Relaxed structures from a DFT study of (2,4-dimethylpentadienyl)(ethylcyclopentadienyl)ruthenium adsorbed on bare TiN(100)

They can include metastable forms and reference structures, such as a clean host or a free molecule. Learned potentials proposed many of the starting structures, and made any amorphous part.

A slab (C14H20N52RuTi52), relaxed in r2SCAN+rVV10 with the first 52 atoms held:
139
Lattice="10.77 0 0 0 10.77 0 0 0 30" pbc="T T F"
N 0 0 5
Ti 2.071 0.414 5
N 4.142 0.828 5
Ti 6.213 1.243 5
N 8.285 1.657 5
Ti 10.356 2.071 5
N 1.657 2.485 5
Ti 3.728 2.9 5
N 5.799 3.314 5
Ti 7.87 3.728 5
N 9.941 4.142 5
Ti 1.243 4.557 5
N 3.314 4.971 5
Ti 5.385 5.385 5
N 7.456 5.799 5
Ti 9.527 6.213 5
N 0.828 6.628 5
Ti 2.9 7.042 5
N 4.971 7.456 5
Ti 7.042 7.87 5
N 9.113 8.285 5
Ti 0.414 8.699 5
N 2.485 9.113 5
Ti 4.557 9.527 5
N 6.628 9.941 5
Ti 8.699 10.356 5
Ti 0 0 7.112
N 2.071 0.414 7.112
Ti 4.142 0.828 7.112
N 6.213 1.243 7.112
Ti 8.285 1.657 7.112
N 10.356 2.071 7.112
Ti 1.657 2.485 7.112
N 3.728 2.9 7.112
Ti 5.799 3.314 7.112
N 7.87 3.728 7.112
Ti 9.941 4.142 7.112
N 1.243 4.557 7.112
Ti 3.314 4.971 7.112
N 5.385 5.385 7.112
Ti 7.456 5.799 7.112
N 9.527 6.213 7.112
Ti 0.828 6.628 7.112
N 2.9 7.042 7.112
Ti 4.971 7.456 7.112
N 7.042 7.87 7.112
Ti 9.113 8.285 7.112
N 0.414 8.699 7.112
Ti 2.485 9.113 7.112
N 4.557 9.527 7.112
Ti 6.628 9.941 7.112
N 8.699 10.356 7.112
N 0 0 9.241
Ti 2.07 0.414 9.222
N 4.142 0.829 9.239
Ti 6.214 1.244 9.221
N 8.285 1.657 9.237
Ti 10.355 2.073 9.225
N 1.656 2.485 9.241
Ti 3.726 2.9 9.22
N 5.799 3.315 9.238
Ti 7.873 3.734 9.226
N 9.941 4.142 9.242
Ti 1.238 4.555 9.224
N 3.314 4.971 9.24
Ti 5.391 5.386 9.227
N 7.456 5.799 9.243
Ti 9.524 6.212 9.224
N 0.828 6.627 9.236
Ti 2.901 7.041 9.219
N 4.972 7.456 9.238
Ti 7.046 7.866 9.226
N 9.113 8.284 9.242
Ti 0.411 8.699 9.224
N 2.485 9.113 9.239
Ti 4.557 9.528 9.222
N 6.629 9.941 9.238
Ti 8.7 10.352 9.224
Ti 4.143 0.829 11.231
Ti 8.287 1.655 11.226
Ti 1.655 2.486 11.232
Ti 5.796 3.314 11.226
Ti 9.94 4.144 11.246
Ti 3.314 4.971 11.23
Ti 0.836 6.629 11.221
Ti 4.968 7.454 11.227
Ti 9.112 8.283 11.246
Ti 2.486 9.113 11.23
Ti 6.63 9.945 11.226
Ti 10.769 10.768 11.233
Ti 7.458 5.799 11.258
N 9.528 6.214 11.35
N 2.072 0.414 11.385
N 6.213 1.244 11.387
N 10.356 2.07 11.389
N 3.727 2.899 11.385
N 7.869 3.724 11.357
N 1.245 4.559 11.384
N 5.38 5.384 11.39
N 2.9 7.043 11.384
N 7.039 7.874 11.359
N 0.417 8.698 11.386
N 4.557 9.528 11.387
N 8.698 10.356 11.389
H 7.547 2.699 13.724
H 10.195 5.422 13.676
H 9.77 7.231 13.7
H 6.184 8.456 13.735
H 6.318 5.437 14.336
C 7.373 5.69 14.257
C 8.289 4.592 14.392
C 9.702 4.8 14.412
C 7.688 7.085 14.399
C 9.037 7.552 14.429
C 7.704 3.236 14.668
H 10.296 3.951 14.742
C 6.547 8.024 14.677
H 9.167 8.578 14.763
H 6.741 3.299 15.178
H 5.711 7.523 15.167
H 8.387 2.64 15.275
H 6.881 8.851 15.306
Ru 8.744 6.009 15.942
H 5.468 5.282 16.526
H 0.436 5.922 17.5
C 5.392 5.132 17.605
C 10.135 5.973 17.618
H 6.847 3.542 17.725
H 9.504 3.818 17.697
C 9.23 4.863 17.723
C 9.355 7.16 17.727
H 9.734 8.168 17.654
H 4.545 4.474 17.804
C 7.903 5.366 17.905
C 7.992 6.793 17.902
H 7.166 7.481 18.004
H 5.175 6.099 18.061
C 6.683 4.535 18.152
H 6.581 4.385 19.234

A slab (C14H20N52RuTi52), relaxed in r2SCAN+rVV10 with the first 52 atoms held:
139
Lattice="10.77 0 0 0 10.77 0 0 0 30" pbc="T T F"
N 0 0 5
Ti 2.071 0.414 5
N 4.142 0.828 5
Ti 6.213 1.243 5
N 8.285 1.657 5
Ti 10.356 2.071 5
N 1.657 2.485 5
Ti 3.728 2.9 5
N 5.799 3.314 5
Ti 7.87 3.728 5
N 9.941 4.142 5
Ti 1.243 4.557 5
N 3.314 4.971 5
Ti 5.385 5.385 5
N 7.456 5.799 5
Ti 9.527 6.213 5
N 0.828 6.628 5
Ti 2.9 7.042 5
N 4.971 7.456 5
Ti 7.042 7.87 5
N 9.113 8.285 5
Ti 0.414 8.699 5
N 2.485 9.113 5
Ti 4.557 9.527 5
N 6.628 9.941 5
Ti 8.699 10.356 5
Ti 0 0 7.112
N 2.071 0.414 7.112
Ti 4.142 0.828 7.112
N 6.213 1.243 7.112
Ti 8.285 1.657 7.112
N 10.356 2.071 7.112
Ti 1.657 2.485 7.112
N 3.728 2.9 7.112
Ti 5.799 3.314 7.112
N 7.87 3.728 7.112
Ti 9.941 4.142 7.112
N 1.243 4.557 7.112
Ti 3.314 4.971 7.112
N 5.385 5.385 7.112
Ti 7.456 5.799 7.112
N 9.527 6.213 7.112
Ti 0.828 6.628 7.112
N 2.9 7.042 7.112
Ti 4.971 7.456 7.112
N 7.042 7.87 7.112
Ti 9.113 8.285 7.112
N 0.414 8.699 7.112
Ti 2.485 9.113 7.112
N 4.557 9.527 7.112
Ti 6.628 9.941 7.112
N 8.699 10.356 7.112
Ti 2.072 0.407 9.225
N 4.142 0.828 9.241
Ti 6.213 1.243 9.221
N 8.285 1.657 9.239
Ti 10.356 2.072 9.22
N 1.657 2.485 9.239
Ti 3.728 2.898 9.221
N 5.798 3.314 9.239
Ti 7.869 3.729 9.221
N 9.941 4.143 9.24
Ti 1.242 4.564 9.225
N 3.313 4.972 9.236
Ti 5.384 5.384 9.222
N 7.457 5.8 9.24
Ti 9.533 6.215 9.226
N 0.827 6.627 9.238
Ti 2.892 7.047 9.223
N 4.97 7.456 9.237
Ti 7.042 7.87 9.22
N 9.115 8.285 9.241
Ti 0.422 8.693 9.234
N 2.485 9.113 9.238
Ti 4.55 9.526 9.227
N 6.627 9.941 9.238
Ti 8.701 10.355 9.22
N 0.001 10.769 9.24
Ti 10.768 0.005 11.229
Ti 4.141 0.83 11.231
Ti 8.284 1.656 11.23
Ti 1.656 2.486 11.227
Ti 5.798 3.314 11.231
Ti 9.94 4.14 11.231
Ti 3.316 4.973 11.226
Ti 7.455 5.801 11.231
Ti 4.97 7.453 11.227
Ti 9.107 8.286 11.23
Ti 6.627 9.941 11.227
Ti 0.833 6.616 11.256
N 2.903 7.04 11.342
Ti 2.496 9.112 11.256
N 2.07 0.419 11.382
N 6.214 1.243 11.386
N 10.354 2.071 11.386
N 3.728 2.899 11.388
N 7.869 3.728 11.386
N 1.244 4.551 11.376
N 5.384 5.385 11.389
N 9.522 6.211 11.383
N 7.041 7.871 11.389
N 0.406 8.703 11.372
N 4.562 9.529 11.377
N 8.698 10.357 11.384
H 0.735 7.414 13.456
H 1.682 8.892 13.45
H 2.316 3.954 13.912
H 5.448 8.993 13.939
C 0.913 6.661 14.219
C 2.419 9.044 14.235
C 2.171 6.028 14.441
H 0.037 6.058 14.44
C 3.398 6.761 14.46
C 3.535 8.182 14.454
H 2.58 10.093 14.471
H 4.289 6.196 14.722
C 2.224 4.571 14.815
C 4.87 8.76 14.842
H 1.301 4.271 15.314
H 4.74 9.696 15.388
H 3.069 4.346 15.469
H 5.455 8.071 15.454
Ru 1.968 7.661 15.853
H 0.049 9.565 16.946
H 4.628 5.917 17.064
C 0.746 8.8 17.25
H 10.268 6.949 17.252
C 0.452 7.419 17.437
H 2.674 9.918 17.539
C 2.135 8.981 17.566
C 1.635 6.756 17.87
C 2.689 7.72 17.955
H 4.734 8.259 18.005
H 1.72 5.701 18.083
C 4.639 6.107 18.139
C 4.086 7.494 18.442
H 5.665 6.009 18.497
H 4.046 5.327 18.62
H 4.107 7.663 19.526

A slab (C14H20N52RuTi52), relaxed in r2SCAN+rVV10 with the first 52 atoms held:
139
Lattice="10.77 0 0 0 10.77 0 0 0 30" pbc="T T F"
N 0 0 5
Ti 2.071 0.414 5
N 4.142 0.828 5
Ti 6.213 1.243 5
N 8.285 1.657 5
Ti 10.356 2.071 5
N 1.657 2.485 5
Ti 3.728 2.9 5
N 5.799 3.314 5
Ti 7.87 3.728 5
N 9.941 4.142 5
Ti 1.243 4.557 5
N 3.314 4.971 5
Ti 5.385 5.385 5
N 7.456 5.799 5
Ti 9.527 6.213 5
N 0.828 6.628 5
Ti 2.9 7.042 5
N 4.971 7.456 5
Ti 7.042 7.87 5
N 9.113 8.285 5
Ti 0.414 8.699 5
N 2.485 9.113 5
Ti 4.557 9.527 5
N 6.628 9.941 5
Ti 8.699 10.356 5
Ti 0 0 7.112
N 2.071 0.414 7.112
Ti 4.142 0.828 7.112
N 6.213 1.243 7.112
Ti 8.285 1.657 7.112
N 10.356 2.071 7.112
Ti 1.657 2.485 7.112
N 3.728 2.9 7.112
Ti 5.799 3.314 7.112
N 7.87 3.728 7.112
Ti 9.941 4.142 7.112
N 1.243 4.557 7.112
Ti 3.314 4.971 7.112
N 5.385 5.385 7.112
Ti 7.456 5.799 7.112
N 9.527 6.213 7.112
Ti 0.828 6.628 7.112
N 2.9 7.042 7.112
Ti 4.971 7.456 7.112
N 7.042 7.87 7.112
Ti 9.113 8.285 7.112
N 0.414 8.699 7.112
Ti 2.485 9.113 7.112
N 4.557 9.527 7.112
Ti 6.628 9.941 7.112
N 8.699 10.356 7.112
Ti 2.072 0.413 9.222
N 4.143 0.828 9.239
Ti 6.213 1.244 9.221
N 8.284 1.657 9.24
Ti 10.355 2.071 9.219
N 1.657 2.486 9.239
Ti 3.728 2.901 9.222
N 5.799 3.315 9.241
Ti 7.868 3.732 9.224
N 9.941 4.143 9.236
Ti 1.243 4.559 9.224
N 3.314 4.971 9.241
Ti 5.387 5.386 9.225
N 7.456 5.8 9.242
Ti 9.527 6.217 9.224
N 0.828 6.628 9.242
Ti 2.896 7.04 9.224
N 4.971 7.456 9.238
Ti 7.048 7.868 9.226
N 9.113 8.285 9.243
Ti 0.41 8.694 9.226
N 2.485 9.112 9.237
Ti 4.558 9.527 9.221
N 6.629 9.941 9.238
Ti 8.7 10.35 9.227
N 0 10.769 9.238
Ti 10.768 0.004 11.226
Ti 4.142 0.828 11.231
Ti 8.284 1.657 11.23
Ti 1.657 2.485 11.23
Ti 5.8 3.316 11.232
Ti 9.943 4.134 11.221
Ti 3.312 4.972 11.233
Ti 7.457 5.801 11.245
Ti 0.827 6.628 11.247
Ti 4.968 7.453 11.226
Ti 2.488 9.111 11.226
Ti 6.628 9.944 11.226
N 9.527 6.213 11.349
Ti 9.114 8.283 11.258
N 2.071 0.413 11.387
N 6.213 1.244 11.385
N 10.356 2.07 11.384
N 3.728 2.899 11.385
N 7.872 3.726 11.385
N 1.242 4.553 11.384
N 5.383 5.385 11.389
N 2.9 7.043 11.389
N 7.038 7.871 11.359
N 0.418 8.702 11.357
N 4.558 9.528 11.387
N 8.697 10.361 11.39
H 8.705 5.578 13.688
H 10.535 5.907 13.686
H 6.127 8.333 13.732
H 1.175 9.449 13.734
C 9.151 8.388 14.256
H 8.961 9.456 14.337
C 8.121 6.116 14.425
C 0.138 6.616 14.415
C 8.001 7.54 14.394
C 10.525 7.99 14.396
H 1.156 6.418 14.74
C 6.681 8.204 14.67
C 0.76 9.072 14.678
H 7.236 5.581 14.762
H 6.801 9.188 15.129
H 0.317 9.917 15.21
H 6.071 7.581 15.327
H 1.589 8.679 15.268
Ru 9.396 7 15.941
H 8.717 10.285 16.555
H 9.319 4.541 17.498
C 9.367 5.612 17.613
H 0.792 6.025 17.647
C 8.527 10.356 17.627
H 7.211 6.238 17.698
C 10.552 6.399 17.721
C 8.255 6.515 17.726
H 6.934 8.902 17.698
H 7.858 0.428 17.805
C 8.753 7.843 17.909
C 10.18 7.759 17.903
H 0.095 8.588 18.003
C 7.918 9.061 18.15
H 9.476 10.577 18.118
H 7.743 9.154 19.229

A slab (C14H20N52RuTi52), relaxed in r2SCAN+rVV10 with the first 52 atoms held:
139
Lattice="10.77 0 0 0 10.77 0 0 0 30" pbc="T T F"
N 0 0 5
Ti 2.071 0.414 5
N 4.142 0.828 5
Ti 6.213 1.243 5
N 8.285 1.657 5
Ti 10.356 2.071 5
N 1.657 2.485 5
Ti 3.728 2.9 5
N 5.799 3.314 5
Ti 7.87 3.728 5
N 9.941 4.142 5
Ti 1.243 4.557 5
N 3.314 4.971 5
Ti 5.385 5.385 5
N 7.456 5.799 5
Ti 9.527 6.213 5
N 0.828 6.628 5
Ti 2.9 7.042 5
N 4.971 7.456 5
Ti 7.042 7.87 5
N 9.113 8.285 5
Ti 0.414 8.699 5
N 2.485 9.113 5
Ti 4.557 9.527 5
N 6.628 9.941 5
Ti 8.699 10.356 5
Ti 0 0 7.112
N 2.071 0.414 7.112
Ti 4.142 0.828 7.112
N 6.213 1.243 7.112
Ti 8.285 1.657 7.112
N 10.356 2.071 7.112
Ti 1.657 2.485 7.112
N 3.728 2.9 7.112
Ti 5.799 3.314 7.112
N 7.87 3.728 7.112
Ti 9.941 4.142 7.112
N 1.243 4.557 7.112
Ti 3.314 4.971 7.112
N 5.385 5.385 7.112
Ti 7.456 5.799 7.112
N 9.527 6.213 7.112
Ti 0.828 6.628 7.112
N 2.9 7.042 7.112
Ti 4.971 7.456 7.112
N 7.042 7.87 7.112
Ti 9.113 8.285 7.112
N 0.414 8.699 7.112
Ti 2.485 9.113 7.112
N 4.557 9.527 7.112
Ti 6.628 9.941 7.112
N 8.699 10.356 7.112
N 0.001 -0.001 9.238
Ti 2.073 0.41 9.223
N 4.142 0.828 9.241
Ti 6.212 1.243 9.222
N 8.284 1.657 9.239
Ti 10.356 2.072 9.221
N 1.657 2.485 9.236
Ti 3.727 2.901 9.225
N 5.798 3.314 9.241
Ti 7.868 3.728 9.22
N 9.941 4.143 9.237
Ti 1.245 4.562 9.224
N 3.313 4.97 9.242
Ti 5.38 5.383 9.224
N 7.456 5.799 9.24
Ti 9.533 6.215 9.227
N 0.828 6.628 9.242
Ti 2.896 7.04 9.225
N 4.97 7.455 9.236
Ti 7.043 7.869 9.219
N 9.114 8.284 9.238
Ti 0.418 8.694 9.226
N 2.485 9.112 9.242
Ti 4.554 9.527 9.224
N 6.627 9.941 9.239
Ti 8.699 10.356 9.222
Ti 0.002 0.003 11.226
Ti 4.141 0.826 11.233
Ti 8.285 1.657 11.23
Ti 1.66 2.482 11.225
Ti 5.797 3.314 11.232
Ti 9.938 4.142 11.225
Ti 3.311 4.971 11.247
Ti 7.456 5.799 11.23
Ti 4.978 7.457 11.223
Ti 9.11 8.283 11.227
Ti 2.484 9.111 11.244
Ti 6.628 9.941 11.23
Ti 0.829 6.627 11.258
N 2.07 0.413 11.388
N 6.214 1.242 11.385
N 10.355 2.072 11.386
N 3.728 2.897 11.389
N 7.869 3.727 11.385
N 1.241 4.551 11.353
N 5.387 5.386 11.385
N 9.522 6.212 11.389
N 2.9 7.041 11.352
N 7.042 7.871 11.384
N 0.412 8.701 11.361
N 4.559 9.526 11.385
N 8.699 10.356 11.387
H 0.806 3.5 13.683
H 3.527 6.135 13.69
H 3.164 7.958 13.721
H 10.396 9.315 13.754
C 0.709 6.506 14.247
H 10.415 6.293 14.316
C 1.58 5.372 14.377
C 3 5.524 14.413
C 1.077 7.885 14.41
C 2.444 8.296 14.455
C 0.944 4.034 14.632
H 3.555 4.646 14.735
C 10.742 8.864 14.693
H 2.614 9.313 14.801
H 10.734 4.126 15.105
H 9.886 8.392 15.179
H 1.586 3.421 15.265
H 0.335 9.674 15.329
Ru 2.077 6.754 15.947
H 9.578 5.962 16.548
H 4.524 6.751 17.523
H 0.256 4.188 17.629
C 9.514 5.728 17.613
C 3.451 6.751 17.629
H 2.916 4.569 17.671
C 2.595 5.6 17.716
H 2.944 8.926 17.7
H 8.696 5.023 17.764
C 2.614 7.899 17.752
C 1.247 6.038 17.901
C 1.27 7.467 17.919
H 0.411 8.113 18.023
C 0.062 5.149 18.113
H 9.258 6.649 18.14
H 10.748 4.932 19.185

The free adsorbate (C14H20Ru), relaxed in r2SCAN+rVV10:
35
C14H20Ru
Ru 0.275 -0.868 -0.097
C -0.845 -1.388 1.698
C -0.38 -0.05 1.889
C -1.242 1.148 2.132
C -0.635 2.459 1.649
C 1.047 -0.097 1.873
C 1.453 -1.446 1.676
C 0.287 -2.262 1.573
H -1.883 -1.69 1.676
H -2.21 0.984 1.65
H -1.45 1.219 3.207
H -0.397 2.4 0.585
H 0.288 2.691 2.183
H -1.325 3.29 1.805
H 1.71 0.748 1.975
H 2.472 -1.793 1.599
H 0.264 -3.333 1.457
C -0.989 -1.746 -1.605
C -1.112 -0.322 -1.652
C -2.441 0.344 -1.419
C 0.039 0.511 -1.776
C 1.399 0.087 -1.67
C 2.448 1.142 -1.446
C 1.741 -1.299 -1.631
H -1.884 -2.269 -1.275
H -0.436 -2.287 -2.36
H -3.065 -0.269 -0.767
H -2.977 0.456 -2.367
H -2.335 1.333 -0.971
H -0.134 1.582 -1.706
H 3.248 0.755 -0.814
H 2.037 2.038 -0.976
H 2.9 1.434 -2.399
H 1.37 -1.994 -2.37
H 2.762 -1.507 -1.322

A slab (C14H20N52RuTi52), relaxed in rev-vdW-DF2 with the first 52 atoms held:
139
Lattice="10.7851 0 0 0 10.7851 0 0 0 30.042" pbc="T T F"
N 0 0 5.007
Ti 2.074 0.415 5.007
N 4.148 0.829 5.007
Ti 6.222 1.245 5.007
N 8.297 1.659 5.007
Ti 10.37 2.074 5.007
N 1.659 2.489 5.007
Ti 3.733 2.904 5.007
N 5.807 3.319 5.007
Ti 7.881 3.733 5.007
N 9.955 4.148 5.007
Ti 1.245 4.563 5.007
N 3.319 4.978 5.007
Ti 5.393 5.393 5.007
N 7.466 5.807 5.007
Ti 9.54 6.222 5.007
N 0.829 6.637 5.007
Ti 2.904 7.052 5.007
N 4.978 7.466 5.007
Ti 7.052 7.881 5.007
N 9.126 8.297 5.007
Ti 0.415 8.711 5.007
N 2.489 9.126 5.007
Ti 4.563 9.54 5.007
N 6.637 9.955 5.007
Ti 8.711 10.37 5.007
Ti 0 0 7.122
N 2.074 0.415 7.122
Ti 4.148 0.829 7.122
N 6.222 1.245 7.122
Ti 8.297 1.659 7.122
N 10.37 2.074 7.122
Ti 1.659 2.489 7.122
N 3.733 2.904 7.122
Ti 5.807 3.319 7.122
N 7.881 3.733 7.122
Ti 9.955 4.148 7.122
N 1.245 4.563 7.122
Ti 3.319 4.978 7.122
N 5.393 5.393 7.122
Ti 7.466 5.807 7.122
N 9.54 6.222 7.122
Ti 0.829 6.637 7.122
N 2.904 7.052 7.122
Ti 4.978 7.466 7.122
N 7.052 7.881 7.122
Ti 9.126 8.297 7.122
N 0.415 8.711 7.122
Ti 2.489 9.126 7.122
N 4.563 9.54 7.122
Ti 6.637 9.955 7.122
N 8.711 10.37 7.122
Ti 2.075 0.414 9.23
Ti 6.223 1.246 9.23
Ti 10.37 2.074 9.228
Ti 3.734 2.904 9.231
Ti 7.88 3.737 9.232
N 9.955 4.148 9.249
Ti 1.245 4.566 9.233
Ti 5.394 5.393 9.233
Ti 9.541 6.226 9.234
Ti 2.9 7.051 9.233
Ti 7.058 7.88 9.235
Ti 0.411 8.707 9.235
N 2.489 9.125 9.249
Ti 4.565 9.54 9.231
Ti 8.712 10.365 9.236
N 0 -0.001 9.25
N 4.149 0.83 9.253
N 8.296 1.659 9.253
N 1.659 2.49 9.253
N 5.807 3.319 9.254
N 3.319 4.978 9.254
N 7.466 5.808 9.253
N 0.83 6.637 9.254
N 4.978 7.466 9.251
N 9.126 8.296 9.255
N 6.638 9.956 9.251
Ti -0.001 0.004 11.239
Ti 4.149 0.83 11.245
Ti 8.296 1.659 11.246
Ti 1.659 2.489 11.245
Ti 5.808 3.32 11.247
Ti 9.956 4.142 11.237
Ti 3.318 4.978 11.248
Ti 4.976 7.464 11.241
Ti 2.492 9.124 11.239
Ti 6.637 9.958 11.241
Ti 7.468 5.809 11.255
Ti 0.829 6.637 11.259
Ti 9.128 8.296 11.269
N 2.074 0.414 11.399
N 6.222 1.246 11.399
N 10.371 2.074 11.398
N 3.734 2.903 11.399
N 7.883 3.732 11.399
N 1.244 4.56 11.398
N 5.392 5.393 11.402
N 9.541 6.222 11.37
N 2.904 7.053 11.402
N 7.049 7.882 11.38
N 0.419 8.714 11.371
N 4.565 9.541 11.401
N 8.71 10.374 11.405
H 1.325 9.46 13.728
H 8.788 5.633 13.788
H 10.622 5.93 13.753
H 6.252 8.432 13.799
C 9.295 8.456 14.314
C 10.667 8.032 14.445
H 9.121 9.536 14.377
C 8.229 6.197 14.535
C 0.235 6.644 14.475
C 8.127 7.627 14.478
C 6.813 8.319 14.744
C 0.92 9.098 14.691
H 1.261 6.423 14.791
H 7.334 5.676 14.896
H 6.95 9.319 15.182
H 0.507 9.968 15.224
H 1.76 8.692 15.273
H 6.191 7.716 15.423
Ru 9.536 7.091 16.024
H 9.197 10.486 16.571
H 9.218 4.67 17.648
C 9.388 5.74 17.737
H 0.841 5.9 17.723
C 9.071 10.572 17.66
C 10.658 6.391 17.801
H 7.303 6.602 17.844
C 8.38 6.765 17.839
H 7.323 9.297 17.792
H 8.512 0.709 17.871
C 10.444 7.795 17.951
C 9.029 8.041 17.977
H 0.44 8.548 18.022
H 10.071 10.681 18.106
C 8.338 9.352 18.218
H 8.202 9.478 19.308

A slab (C14H20N52RuTi52), relaxed in vdW-DF2 with the first 52 atoms held:
139
Lattice="11.0371 0 0 0 11.0371 0 0 0 30.744" pbc="T T F"
N 0 0 5.124
Ti 2.122 0.424 5.124
N 4.245 0.849 5.124
Ti 6.367 1.274 5.124
N 8.491 1.698 5.124
Ti 10.613 2.122 5.124
N 1.698 2.547 5.124
Ti 3.821 2.972 5.124
N 5.943 3.396 5.124
Ti 8.065 3.821 5.124
N 10.188 4.245 5.124
Ti 1.274 4.67 5.124
N 3.396 5.094 5.124
Ti 5.519 5.519 5.124
N 7.641 5.943 5.124
Ti 9.763 6.367 5.124
N 0.849 6.792 5.124
Ti 2.972 7.217 5.124
N 5.094 7.641 5.124
Ti 7.217 8.065 5.124
N 9.339 8.491 5.124
Ti 0.424 8.915 5.124
N 2.547 9.339 5.124
Ti 4.67 9.763 5.124
N 6.792 10.188 5.124
Ti 8.915 10.613 5.124
Ti 0 0 7.288
N 2.122 0.424 7.288
Ti 4.245 0.849 7.288
N 6.367 1.274 7.288
Ti 8.491 1.698 7.288
N 10.613 2.122 7.288
Ti 1.698 2.547 7.288
N 3.821 2.972 7.288
Ti 5.943 3.396 7.288
N 8.065 3.821 7.288
Ti 10.188 4.245 7.288
N 1.274 4.67 7.288
Ti 3.396 5.094 7.288
N 5.519 5.519 7.288
Ti 7.641 5.943 7.288
N 9.763 6.367 7.288
Ti 0.849 6.792 7.288
N 2.972 7.217 7.288
Ti 5.094 7.641 7.288
N 7.217 8.065 7.288
Ti 9.339 8.491 7.288
N 0.424 8.915 7.288
Ti 2.547 9.339 7.288
N 4.67 9.763 7.288
Ti 6.792 10.188 7.288
N 8.915 10.613 7.288
Ti 2.123 0.424 9.449
Ti 6.367 1.275 9.448
Ti 10.612 2.121 9.447
Ti 3.821 2.972 9.449
Ti 1.273 4.671 9.45
Ti 2.969 7.215 9.45
Ti 4.67 9.763 9.449
N 0 -0.001 9.48
N 4.245 0.849 9.48
N 8.49 1.698 9.482
N 1.698 2.547 9.481
N 5.943 3.396 9.481
Ti 8.063 3.824 9.452
N 10.188 4.244 9.476
N 3.396 5.094 9.482
Ti 5.52 5.518 9.452
N 7.64 5.943 9.478
Ti 9.761 6.37 9.454
N 0.849 6.791 9.478
N 5.094 7.641 9.478
Ti 7.221 8.062 9.455
N 9.339 8.49 9.479
Ti 0.421 8.912 9.456
N 2.547 9.338 9.479
N 6.793 10.188 9.478
Ti 8.915 10.608 9.453
Ti -0.001 0.004 11.514
Ti 4.245 0.849 11.517
Ti 8.489 1.697 11.518
Ti 1.698 2.547 11.517
Ti 5.943 3.396 11.518
Ti 10.19 4.238 11.507
Ti 3.395 5.094 11.518
Ti 7.64 5.943 11.525
Ti 0.848 6.788 11.52
Ti 5.091 7.639 11.511
Ti 9.34 8.489 11.527
Ti 2.548 9.338 11.513
Ti 6.792 10.191 11.511
N 9.763 6.366 11.631
N 7.214 8.066 11.639
N 0.426 8.915 11.647
N 2.122 0.424 11.655
N 6.367 1.274 11.654
N 10.613 2.121 11.653
N 3.82 2.971 11.654
N 8.067 3.818 11.654
N 1.272 4.667 11.653
N 5.517 5.518 11.657
N 2.971 7.216 11.657
N 4.67 9.763 11.655
N 8.913 10.614 11.66
H 8.691 5.642 14.226
H 6.272 8.571 14.242
H 10.569 5.865 14.286
H 1.129 9.302 14.347
C 8.097 6.198 14.937
C 9.283 8.418 14.879
C 10.966 6.547 15.022
C 8.077 7.632 14.96
C 10.638 7.942 15.02
H 9.151 9.493 14.966
H 7.171 5.702 15.213
C 6.768 8.372 15.199
H 0.934 6.294 15.349
C 0.681 8.979 15.294
H 6.921 9.329 15.705
H 6.087 7.764 15.799
H 0.287 9.864 15.8
H 1.477 8.55 15.907
Ru 9.408 6.96 16.598
H 9.179 10.369 17.343
H 8.842 4.497 18.177
C 9.086 5.537 18.321
H 0.285 5.532 18.413
H 7.073 6.546 18.397
C 8.15 6.63 18.434
C 9.077 10.408 18.429
C 10.398 6.086 18.465
H 7.261 9.225 18.526
H 8.579 0.305 18.696
C 10.279 7.499 18.673
C 8.883 7.847 18.662
H 0.065 8.18 18.82
C 8.27 9.2 18.95
H 10.081 10.432 18.86
H 8.146 9.301 20.036
